Relaxed surfaces of CaNiTeO6 (P312)

Miller indices refer to the conventional cell with roughly a = 5.0 Å, c = 4.9 Å. A slab's termination, or an adsorbate's site, needn't be the most stable one. Unless it was free, the lattice is the bulk crystal's, which may come from another functional.

A (11-22) slab (6 Ca, 6 Ni, 36 O and 6 Te atoms), relaxed in r2SCAN+U:
54
Lattice="7.1242 0 0 0 8.6231 0 0 0 26.683" pbc="T T F"
O 6.916 8.471 7.685
O 1.102 6.049 7.816
O 1.927 6.971 8.419
Te 0.029 1.501 8.73
Ni 0.199 7.235 8.96
Ca 3.774 8.34 9.079
O 5.297 1.57 9.242
O 5.467 6.945 9.185
O 5.174 4.246 9.463
O 0.534 0.171 10.026
O 0.127 2.804 10.29
O 0.28 5.989 10.413
Te 5.515 5.703 10.648
Ni 5.443 2.867 10.65
Ca 1.844 4.345 10.802
O 3.571 2.698 10.988
O 3.606 5.955 10.996
O 3.378 8.579 11.25
O 5.729 4.24 11.886
O 5.572 1.58 12.023
O 5.545 7.043 12.044
Ca 0.171 0 12.387
Te 3.713 1.443 12.441
Ni 3.727 7.167 12.422
O 1.897 7.025 12.807
O 1.844 1.596 12.89
O 1.682 4.264 13.063
O 4.034 8.576 13.62
O 3.872 5.907 13.793
O 3.819 2.713 13.876
Te 2.003 5.755 14.242
Ni 1.989 2.855 14.261
Ca 5.546 4.312 14.296
O 0.171 2.731 14.639
O 0.145 5.892 14.66
O 7.112 8.552 14.797
O 2.338 4.267 15.433
O 2.11 1.644 15.687
O 2.145 7.01 15.694
Ca 3.872 0.034 15.881
Te 0.201 1.391 16.035
Ni 0.273 7.179 16.033
O 5.437 1.677 16.27
O 5.59 7.116 16.393
O 5.183 4.483 16.657
O 0.542 8.557 17.22
O 0.419 5.881 17.441
O 0.25 2.634 17.498
Ca 1.942 4.029 17.604
Ni 5.517 2.924 17.723
Te 5.687 5.812 17.953
O 3.79 2.66 18.264
O 4.614 1.738 18.867
O 5.924 4.159 18.998

A (2-1-12) slab (6 Ca, 6 Ni, 36 O and 6 Te atoms), relaxed in r2SCAN+U with the first 24 atoms held:
54
Lattice="7.1242 0 0 0 8.6231 0 0 0 25.5235" pbc="T T F"
O 4.261 4.347 10.891
O 4.042 1.582 11.115
O 4.085 7.005 11.071
O 6.893 1.582 11.232
Te 5.468 2.874 11.173
Ca 1.906 4.312 11.173
Ni 5.468 5.749 11.173
O 6.85 7.005 11.276
O 6.675 4.347 11.456
O 2.521 0.035 12.672
O 2.345 2.694 12.852
O 2.303 5.894 12.895
Ca 0.166 0 12.954
Ni 3.728 1.437 12.954
O 5.154 5.894 13.012
Te 3.728 7.186 12.954
O 5.111 2.694 13.056
O 4.935 0.035 13.236
O 0.781 4.347 14.452
O 0.606 7.005 14.632
O 0.563 1.582 14.676
Te 1.988 2.874 14.735
Ca 5.551 4.312 14.735
Ni 1.988 5.749 14.735
O 0.219 3.13 6.649
O 2.972 4.187 7.116
O 2.813 1.296 7.229
Te 1.808 2.778 7.453
O 0.527 6.387 7.621
Ca 5.369 4.449 7.7
O 3.882 6.408 7.922
Ni 2.267 5.865 7.996
O 5.994 8.546 8.933
O 5.706 2.667 9.248
Ca 3.654 8.454 9.229
Ni 7.101 1.387 9.289
O 1.365 2.834 9.262
O 1.263 0.081 9.415
O 5.909 5.772 9.409
Te 0.131 7.148 9.369
O 1.775 6.163 9.716
O 3.436 1.585 14.795
O 3.367 7.01 14.845
O 3.202 4.354 14.996
O 6.109 0.015 16.34
Ca 3.731 8.618 16.372
Ni 0.244 1.417 16.52
Te 0.191 7.124 16.454
O 1.675 2.583 16.611
O 1.658 5.891 16.584
O 6.053 2.668 16.717
O 5.908 5.987 16.673
O 1.363 8.552 17.026
O 6.397 2.192 17.931
